Relaxed structures: P63/mmc CuS(0001) on Fd-3m TiW(100) [bcc (100)]

5 cells of CuS(0001) on 3 of TiW(100), with [1-100] along [001]; the film is strained by +1.3% and −2.5% in the plane and +0.3% along its normal. The learned potential PET-MAD placed the film on the substrate, for up to three pairs of terminations. DFT then relaxed up to 6 Å on each side of the interface, with the rest of the substrate held and the rest of the film rigid, and the same atoms of each slab alone.

The interface (30 Cu, 30 S, 24 Ti and 24 W atoms), relaxed in r2SCAN+rVV10:
108
Lattice="4.4839 4.4839 0 -8.9677 4.4839 0 0 0 40.32" pbc="T T F"
Ti -6.72 4.485 6.969
Ti -2.236 4.485 6.969
Ti 2.248 4.485 6.969
W -0.001 2.241 7.218
W -4.485 6.725 7.218
W -0.001 6.725 7.218
Ti -2.242 2.241 8.549
Ti -6.725 6.724 8.549
Ti -2.242 6.724 8.549
W -4.483 4.483 8.568
W 0 4.483 8.568
W -4.484 8.966 8.568
Ti -0.003 2.242 10.138
Ti -4.487 6.726 10.138
Ti -0.003 6.726 10.138
W -6.726 4.483 10.178
W -2.242 4.483 10.178
W 2.242 4.483 10.178
Ti 0 0 11.746
W -2.242 2.242 11.746
W 2.242 2.242 11.746
Ti -4.484 4.484 11.746
Ti 0 4.484 11.746
W -2.242 6.726 11.746
W -4.488 2.247 13.312
W -0.002 2.243 13.307
Ti -6.726 4.49 13.329
Ti -2.248 4.484 13.323
Ti 2.237 4.483 13.334
W -4.482 6.731 13.311
W -0.001 0.001 14.928
Ti -2.26 2.243 14.925
Ti 2.241 2.251 14.925
W -4.494 4.495 14.927
W -0.005 4.493 14.921
Ti -2.231 6.734 14.927
W -2.243 4.495 16.412
W 2.223 4.492 16.438
Ti -0.009 2.246 16.468
W -6.732 4.489 16.453
Ti -4.476 6.745 16.487
Ti -0.02 6.733 16.548
W -2.189 2.24 17.946
W 2.226 2.248 18.045
W -2.258 6.732 18.049
Ti -4.514 4.542 18.091
Ti -0.042 4.486 18.175
Ti 4.473 4.486 18.19
S -2.316 4.453 18.993
S 0.016 2.224 19.076
S -6.7 4.444 19.096
S 2.16 4.563 19.061
S -4.503 6.729 19.11
Cu -4.365 2.361 19.44
Cu -1.512 5.67 20.716
Cu 3.121 3.27 20.766
S -4.128 2.986 21.584
S -0.187 4.047 21.802
Cu -1.964 2.701 21.905
Cu -8.2 4.299 22.009
S -6.664 6.004 21.98
S 3.166 5.032 22.216
S -2.847 6.751 22.167
Cu -5.763 3.978 22.869
Cu 0.345 2.118 22.965
Cu 0.924 5.615 23.009
Cu -1.711 4.988 23.14
Cu -4.868 6.65 23.085
S 0.381 2.047 25.263
Cu -1.681 2.675 25.263
Cu 1.906 3.572 25.263
S -5.896 3.84 25.263
Cu -7.959 4.468 25.263
S -2.309 4.737 25.263
Cu -4.372 5.365 25.263
S 1.278 5.634 25.263
Cu -0.785 6.262 25.263
S -4.999 7.427 25.263
Cu 0.398 2.067 27.589
Cu -5.88 3.861 27.589
Cu -2.293 4.758 27.589
Cu 1.294 5.655 27.589
Cu -4.983 7.448 27.589
S -3.812 3.239 28.294
S -0.225 4.136 28.294
S 3.362 5.032 28.294
S -6.502 5.929 28.294
S -2.915 6.826 28.294
S -3.816 3.227 30.389
S -0.229 4.124 30.389
S 3.358 5.021 30.389
S -6.506 5.918 30.389
S -2.919 6.814 30.389
Cu -1.749 2.605 31.141
Cu 1.838 3.502 31.141
Cu -8.026 4.399 31.141
Cu -4.439 5.295 31.141
Cu -0.852 6.192 31.141
Cu 0.305 1.977 33.435
S -1.758 2.604 33.418
S 1.829 3.501 33.418
Cu -5.973 3.771 33.435
S -8.036 4.398 33.418
Cu -2.385 4.668 33.435
S -4.448 5.295 33.418
Cu 1.202 5.564 33.435
S -0.861 6.191 33.418
Cu -5.076 7.358 33.435

The strained slab of P63/mmc CuS(0001) alone (30 Cu and 30 S atoms), relaxed in r2SCAN+rVV10:
60
Lattice="4.4839 4.4839 0 -8.9677 4.4839 0 0 0 26.88" pbc="T T F"
Cu -1.895 2.532 6.659
Cu 1.692 3.429 6.658
Cu -8.172 4.326 6.659
Cu -4.585 5.223 6.659
Cu -0.998 6.119 6.659
S -3.955 3.165 6.868
S -0.368 4.061 6.868
S 3.22 4.958 6.868
S -6.645 5.855 6.867
S -3.058 6.752 6.869
S -3.963 3.163 9.038
S -0.376 4.059 9.038
S 3.211 4.956 9.038
S -6.653 5.853 9.038
S -3.066 6.75 9.039
Cu 0.252 2 9.772
Cu -6.026 3.794 9.772
Cu -2.439 4.69 9.772
Cu 1.148 5.587 9.772
Cu -5.13 7.381 9.772
S 0.295 1.997 12.058
Cu -1.767 2.625 12.059
Cu 1.82 3.522 12.059
S -5.982 3.791 12.058
Cu -8.045 4.419 12.059
S -2.395 4.688 12.058
Cu -4.458 5.316 12.059
S 1.192 5.584 12.058
Cu -0.871 6.212 12.059
S -5.086 7.378 12.058
Cu 0.312 2.018 14.384
Cu -5.966 3.811 14.384
Cu -2.379 4.708 14.384
Cu 1.208 5.605 14.384
Cu -5.069 7.398 14.384
S -3.898 3.189 15.089
S -0.311 4.086 15.089
S 3.276 4.983 15.089
S -6.588 5.88 15.089
S -3.001 6.776 15.089
S -3.902 3.178 17.185
S -0.315 4.074 17.185
S 3.272 4.971 17.185
S -6.592 5.868 17.185
S -3.005 6.765 17.185
Cu -1.835 2.555 17.937
Cu 1.752 3.452 17.937
Cu -8.113 4.349 17.937
Cu -4.525 5.246 17.937
Cu -0.938 6.142 17.937
Cu 0.219 1.927 20.23
S -1.844 2.554 20.213
S 1.743 3.451 20.213
Cu -6.059 3.721 20.23
S -8.122 4.348 20.213
Cu -2.472 4.618 20.23
S -4.535 5.245 20.213
Cu 1.115 5.515 20.23
S -0.948 6.142 20.213
Cu -5.162 7.308 20.23
